Relaxed structures from a DFT study of Co(CH2CHCH2)(CO)2 adsorbed on Co(0001)

They can include metastable forms and reference structures, such as a clean host or a free molecule. Learned potentials proposed many of the starting structures, and made any amorphous part.

A slab (C5Co65H5O2, net moment 102.4 μB), relaxed in rev-vdW-DF2 with the first 32 atoms held:
77
Lattice="9.913 0 0 -4.9565 8.5849 0 0 0 22.5" pbc="T T F"
Co 0 1.431 6
Co 2.478 1.431 6
Co 4.957 1.431 6
Co 7.435 1.431 6
Co -1.239 3.577 6
Co 1.239 3.577 6
Co 3.717 3.577 6
Co 6.196 3.577 6
Co -2.478 5.723 6
Co 0 5.723 6
Co 2.478 5.723 6
Co 4.957 5.723 6
Co -3.717 7.87 6
Co -1.239 7.87 6
Co 1.239 7.87 6
Co 3.717 7.87 6
Co 1.239 0.715 8.001
Co 3.717 0.715 8.001
Co 6.196 0.715 8.001
Co 8.674 0.715 8.001
Co 0 2.862 8.001
Co 2.478 2.862 8.001
Co 4.957 2.862 8.001
Co 7.435 2.862 8.001
Co -1.239 5.008 8.001
Co 1.239 5.008 8.001
Co 3.717 5.008 8.001
Co 6.196 5.008 8.001
Co -2.478 7.154 8.001
Co 0 7.154 8.001
Co 2.478 7.154 8.001
Co 4.957 7.154 8.001
Co 0.004 1.445 10.042
Co 2.499 1.409 10.013
Co 7.431 1.424 10.034
Co -1.233 3.571 10.046
Co 3.723 3.559 9.999
Co 6.185 3.576 10.046
Co -2.467 5.725 10.024
Co 2.46 5.729 9.986
Co 4.985 5.737 10.002
Co -3.716 7.862 10.02
Co 1.236 7.873 10.048
Co 3.726 7.864 10.029
Co 4.957 1.431 10.069
Co 1.232 3.582 10.055
Co 0.014 5.722 10.061
Co -1.23 7.875 10.053
Co 1.238 0.67 11.934
Co 3.717 5.042 11.87
Co 2.483 7.136 11.942
Co 6.22 0.712 12.011
Co 8.679 0.686 11.958
Co -0.039 2.841 12.048
Co 2.458 2.802 11.958
Co 4.927 2.893 12.02
Co 7.409 2.867 11.952
Co -1.249 5.014 11.962
Co 6.222 5.013 12.033
Co -2.484 7.143 11.954
Co -0.004 7.144 12.015
Co 3.728 0.721 12.078
Co 1.284 5.005 12.082
Co 4.957 7.156 12.067
C 4.888 5.669 13.277
C 1.403 3.616 13.5
C 4.922 0.121 13.682
Co 3.182 4.011 13.826
H 5.956 0.521 13.909
C 3.866 1.023 14.127
H -0.114 7.66 14.061
O 0.485 3.111 14.161
H 2.96 0.576 14.549
C 4.147 2.409 14.486
O 4.623 5.349 14.45
H 5.224 2.648 14.552
H 3.618 2.739 15.418

A slab (C5Co65H5O2, net moment 103.4 μB), relaxed in rev-vdW-DF2 with the first 32 atoms held:
77
Lattice="9.913 0 0 -4.9565 8.5849 0 0 0 22.5" pbc="T T F"
Co 0 1.431 6
Co 2.478 1.431 6
Co 4.957 1.431 6
Co 7.435 1.431 6
Co -1.239 3.577 6
Co 1.239 3.577 6
Co 3.717 3.577 6
Co 6.196 3.577 6
Co -2.478 5.723 6
Co 0 5.723 6
Co 2.478 5.723 6
Co 4.957 5.723 6
Co -3.717 7.87 6
Co -1.239 7.87 6
Co 1.239 7.87 6
Co 3.717 7.87 6
Co 1.239 0.715 8.001
Co 3.717 0.715 8.001
Co 6.196 0.715 8.001
Co 8.674 0.715 8.001
Co 0 2.862 8.001
Co 2.478 2.862 8.001
Co 4.957 2.862 8.001
Co 7.435 2.862 8.001
Co -1.239 5.008 8.001
Co 1.239 5.008 8.001
Co 3.717 5.008 8.001
Co 6.196 5.008 8.001
Co -2.478 7.154 8.001
Co 0 7.154 8.001
Co 2.478 7.154 8.001
Co 4.957 7.154 8.001
Co -0.001 1.426 10.034
Co 2.485 1.422 10.023
Co 7.449 1.425 10.036
Co -1.234 3.583 10.025
Co 1.252 3.578 10.024
Co 3.724 3.564 10.023
Co 6.197 3.577 10.047
Co -2.463 5.734 10.005
Co 0 5.728 10.029
Co 2.462 5.753 10.006
Co -1.233 7.883 10.036
Co 1.241 7.882 10.037
Co 4.96 1.457 10.06
Co 4.962 5.723 10.053
Co -3.736 7.848 10.06
Co 3.729 7.858 10.067
Co 1.263 0.707 11.946
Co 0.017 2.857 11.949
Co 3.61 4.986 11.914
Co 3.728 0.715 11.991
Co 6.173 0.736 11.952
Co 8.707 0.703 12.008
Co 2.458 2.832 12.026
Co 7.468 2.838 11.993
Co -1.211 5.011 11.955
Co 1.22 5.006 11.958
Co 6.303 5.027 11.994
Co -2.465 7.161 11.957
Co -0.001 7.16 11.966
Co 2.457 7.164 12.008
Co 4.978 2.89 12.208
Co 4.947 7.08 12.154
C 6.327 3.64 13.447
C 3.57 3.147 13.481
C 3.688 7.914 13.664
Co 4.794 4.93 13.825
H 2.648 7.562 13.929
H 8.696 0.42 13.952
C 4.672 7.122 14.451
O 6.766 3.468 14.568
H -4.248 7.566 14.586
O 3.546 3.347 14.684
C 4.282 6.104 15.345
H 3.217 5.92 15.524
H 4.959 5.82 16.156

A slab (C5Co65H5O2, net moment 103.1 μB), relaxed in rev-vdW-DF2 with the first 32 atoms held:
77
Lattice="9.913 0 0 -4.9565 8.5849 0 0 0 22.5" pbc="T T F"
Co 0 1.431 6
Co 2.478 1.431 6
Co 4.957 1.431 6
Co 7.435 1.431 6
Co -1.239 3.577 6
Co 1.239 3.577 6
Co 3.717 3.577 6
Co 6.196 3.577 6
Co -2.478 5.723 6
Co 0 5.723 6
Co 2.478 5.723 6
Co 4.957 5.723 6
Co -3.717 7.87 6
Co -1.239 7.87 6
Co 1.239 7.87 6
Co 3.717 7.87 6
Co 1.239 0.715 8.001
Co 3.717 0.715 8.001
Co 6.196 0.715 8.001
Co 8.674 0.715 8.001
Co 0 2.862 8.001
Co 2.478 2.862 8.001
Co 4.957 2.862 8.001
Co 7.435 2.862 8.001
Co -1.239 5.008 8.001
Co 1.239 5.008 8.001
Co 3.717 5.008 8.001
Co 6.196 5.008 8.001
Co -2.478 7.154 8.001
Co 0 7.154 8.001
Co 2.478 7.154 8.001
Co 4.957 7.154 8.001
Co 0.007 1.427 10.044
Co 4.952 1.425 10.027
Co 7.44 1.411 10.047
Co -1.236 3.57 10.023
Co 3.714 3.562 10.034
Co 6.201 3.568 10.023
Co -2.466 5.714 10.021
Co 0.02 5.713 10.043
Co 2.481 5.701 10.01
Co 4.958 5.731 10.045
Co -1.244 7.873 10.021
Co 1.214 7.882 9.996
Co 3.751 7.873 10.027
Co 2.468 1.427 10.056
Co 1.254 3.583 10.059
Co -3.732 7.854 10.067
Co -0.017 2.895 11.946
Co 6.216 4.994 11.949
Co -2.453 7.12 11.946
Co 2.452 7.181 11.863
Co 1.235 0.674 12.013
Co 3.717 0.702 11.963
Co 6.185 0.726 12.048
Co 8.694 0.742 12.004
Co 2.483 2.824 12.027
Co 4.992 2.839 11.951
Co 7.436 2.854 11.964
Co -1.213 5.006 11.965
Co 3.766 4.985 11.995
Co -0.031 7.146 12.021
Co 1.269 5.016 12.078
Co 4.89 7.135 12.178
C 1.25 7.848 13.263
C 2.614 4.385 13.499
C 0.116 0.015 13.739
H 1.099 0.549 13.922
Co 2.944 6.18 13.886
H 9.201 0.68 14.083
O 2.521 3.409 14.242
H 5.947 6.691 14.376
C 5.037 7.304 14.427
O 1.476 7.573 14.451
C 4.062 6.923 15.379
H 3.433 7.696 15.831
H 4.296 6.063 16.016

A slab (C5Co65H5O2, net moment 102.8 μB), relaxed in rev-vdW-DF2 with the first 32 atoms held:
77
Lattice="9.913 0 0 -4.9565 8.5849 0 0 0 22.5" pbc="T T F"
Co 0 1.431 6
Co 2.478 1.431 6
Co 4.957 1.431 6
Co 7.435 1.431 6
Co -1.239 3.577 6
Co 1.239 3.577 6
Co 3.717 3.577 6
Co 6.196 3.577 6
Co -2.478 5.723 6
Co 0 5.723 6
Co 2.478 5.723 6
Co 4.957 5.723 6
Co -3.717 7.87 6
Co -1.239 7.87 6
Co 1.239 7.87 6
Co 3.717 7.87 6
Co 1.239 0.715 8.001
Co 3.717 0.715 8.001
Co 6.196 0.715 8.001
Co 8.674 0.715 8.001
Co 0 2.862 8.001
Co 2.478 2.862 8.001
Co 4.957 2.862 8.001
Co 7.435 2.862 8.001
Co -1.239 5.008 8.001
Co 1.239 5.008 8.001
Co 3.717 5.008 8.001
Co 6.196 5.008 8.001
Co -2.478 7.154 8.001
Co 0 7.154 8.001
Co 2.478 7.154 8.001
Co 4.957 7.154 8.001
Co -0.007 1.418 10.044
Co 2.485 1.428 10.033
Co 4.966 1.43 10.043
Co -1.232 3.575 10.032
Co 1.243 3.57 10.036
Co 3.726 3.576 10.042
Co 6.204 3.575 10.042
Co -2.47 5.72 10.031
Co 0.008 5.721 10.025
Co 2.49 5.719 10.02
Co -3.725 7.86 10.043
Co -1.237 7.867 10.036
Co 1.247 7.873 10.021
Co 3.727 7.869 10.036
Co 7.453 1.42 10.055
Co 4.962 5.734 10.054
Co 1.268 0.727 11.958
Co 3.726 0.716 11.977
Co 6.188 0.712 11.98
Co 0.017 2.877 11.97
Co 2.485 2.865 11.977
Co 4.96 2.861 11.984
Co 7.431 2.874 11.975
Co -1.227 5.01 11.964
Co 1.244 5.01 11.957
Co 3.715 5 11.979
Co 6.208 4.995 11.975
Co 2.465 7.142 11.968
Co -2.451 7.154 11.971
Co 0.008 7.151 11.958
Co 8.676 0.756 12.1
Co 4.999 7.131 12.101
C 8.862 1.111 13.863
C 5.406 7.154 13.865
Co 3.525 7.755 13.99
H 1.292 6.401 14.588
O -0.761 1.808 14.776
O -3.742 7.081 14.767
H 6.127 0.273 14.993
H 3.42 5.184 15.052
C 2.095 6.9 15.142
C 2.044 8.295 15.33
C 3.31 6.225 15.364
H 7.604 0.191 16.105
H 4.002 6.564 16.141

A slab (C5Co65H5O2, net moment 102.9 μB), relaxed in rev-vdW-DF2 with the first 32 atoms held:
77
Lattice="9.913 0 0 -4.9565 8.5849 0 0 0 22.5" pbc="T T F"
Co 0 1.431 6
Co 2.478 1.431 6
Co 4.957 1.431 6
Co 7.435 1.431 6
Co -1.239 3.577 6
Co 1.239 3.577 6
Co 3.717 3.577 6
Co 6.196 3.577 6
Co -2.478 5.723 6
Co 0 5.723 6
Co 2.478 5.723 6
Co 4.957 5.723 6
Co -3.717 7.87 6
Co -1.239 7.87 6
Co 1.239 7.87 6
Co 3.717 7.87 6
Co 1.239 0.715 8.001
Co 3.717 0.715 8.001
Co 6.196 0.715 8.001
Co 8.674 0.715 8.001
Co 0 2.862 8.001
Co 2.478 2.862 8.001
Co 4.957 2.862 8.001
Co 7.435 2.862 8.001
Co -1.239 5.008 8.001
Co 1.239 5.008 8.001
Co 3.717 5.008 8.001
Co 6.196 5.008 8.001
Co -2.478 7.154 8.001
Co 0 7.154 8.001
Co 2.478 7.154 8.001
Co 4.957 7.154 8.001
Co 0.008 1.397 9.993
Co 4.955 1.426 10.036
Co 7.45 1.428 10.025
Co -1.259 3.604 10
Co 1.266 3.58 10.018
Co 6.195 3.573 10.027
Co 2.501 5.725 10.012
Co 4.964 5.718 10.039
Co -3.71 7.854 10.029
Co -1.236 7.87 10.039
Co 1.229 7.855 10.037
Co 3.729 7.869 10.023
Co 2.485 1.444 10.054
Co 3.713 3.577 10.061
Co -2.457 5.727 10.067
Co 0 5.729 10.064
Co -0.042 2.832 11.852
Co 2.498 7.188 11.937
Co 1.235 0.717 12.017
Co 3.722 0.731 12.003
Co 6.232 0.726 11.951
Co 4.965 2.846 11.964
Co 7.412 2.862 11.954
Co 3.744 5.016 12.012
Co 6.214 4.999 11.961
Co 1.282 5.072 11.981
Co 4.962 7.143 11.963
Co -2.489 7.167 11.998
Co 8.67 0.703 12.062
Co 2.49 2.885 12.096
Co -1.176 4.942 12.102
Co 0.003 7.165 12.076
C 0.004 1.494 13.272
C 2.383 4.298 13.518
C -1.2 7.768 13.688
Co 0.542 3.779 13.807
H -2.254 7.409 13.894
H 3.876 0.209 14.096
C -0.189 6.801 14.091
H -1.652 5.233 14.308
C -0.554 5.398 14.287
O 0.114 1.885 14.453
O 2.989 4.625 14.52
H 0.722 7.163 14.579
H -0.12 4.942 15.227

A slab (C5Co65H5O2, net moment 102.6 μB), relaxed in rev-vdW-DF2 with the first 32 atoms held:
77
Lattice="9.913 0 0 -4.9565 8.5849 0 0 0 22.5" pbc="T T F"
Co 0 1.431 6
Co 2.478 1.431 6
Co 4.957 1.431 6
Co 7.435 1.431 6
Co -1.239 3.577 6
Co 1.239 3.577 6
Co 3.717 3.577 6
Co 6.196 3.577 6
Co -2.478 5.723 6
Co 0 5.723 6
Co 2.478 5.723 6
Co 4.957 5.723 6
Co -3.717 7.87 6
Co -1.239 7.87 6
Co 1.239 7.87 6
Co 3.717 7.87 6
Co 1.239 0.715 8.001
Co 3.717 0.715 8.001
Co 6.196 0.715 8.001
Co 8.674 0.715 8.001
Co 0 2.862 8.001
Co 2.478 2.862 8.001
Co 4.957 2.862 8.001
Co 7.435 2.862 8.001
Co -1.239 5.008 8.001
Co 1.239 5.008 8.001
Co 3.717 5.008 8.001
Co 6.196 5.008 8.001
Co -2.478 7.154 8.001
Co 0 7.154 8.001
Co 2.478 7.154 8.001
Co 4.957 7.154 8.001
Co 0.015 1.436 10
Co 2.484 1.431 10.037
Co 4.967 1.429 10.03
Co 7.422 1.441 10.029
Co 1.244 3.583 10.033
Co 3.72 3.58 10.032
Co -2.472 5.715 10.044
Co 0.001 5.72 10.04
Co 2.488 5.727 10.04
Co 4.966 5.716 10.024
Co -3.719 7.87 10.02
Co -1.23 7.871 10.018
Co 1.253 7.886 10.045
Co 3.727 7.857 10.024
Co -1.245 3.569 10.067
Co 6.21 3.573 10.054
Co 8.686 0.741 11.94
Co -2.487 7.185 11.933
Co 1.243 0.72 11.963
Co 3.693 0.713 11.962
Co 0.027 2.842 11.959
Co 2.472 2.866 11.972
Co 4.921 2.856 11.953
Co -1.225 5.004 12.015
Co 1.248 5.008 11.97
Co 3.719 5 11.972
Co 6.191 5.019 12.002
Co 0.003 7.143 11.955
Co 2.484 7.139 12.035
Co 4.975 7.15 12.035
Co 6.131 0.706 12.067
Co 7.428 2.908 12.112
C 3.855 7.925 13.3
C -2.493 4.345 13.639
C 5.794 0.607 13.847
H -1.561 4.941 13.896
H 6.556 5.054 13.854
Co 7.612 1.265 13.951
O 3.667 8.161 14.503
C 7.296 3.19 14.587
O 5.16 0.417 14.832
H -0.499 2.851 14.97
H 6.309 3.125 15.062
C 8.39 2.564 15.235
H 8.265 2.129 16.231
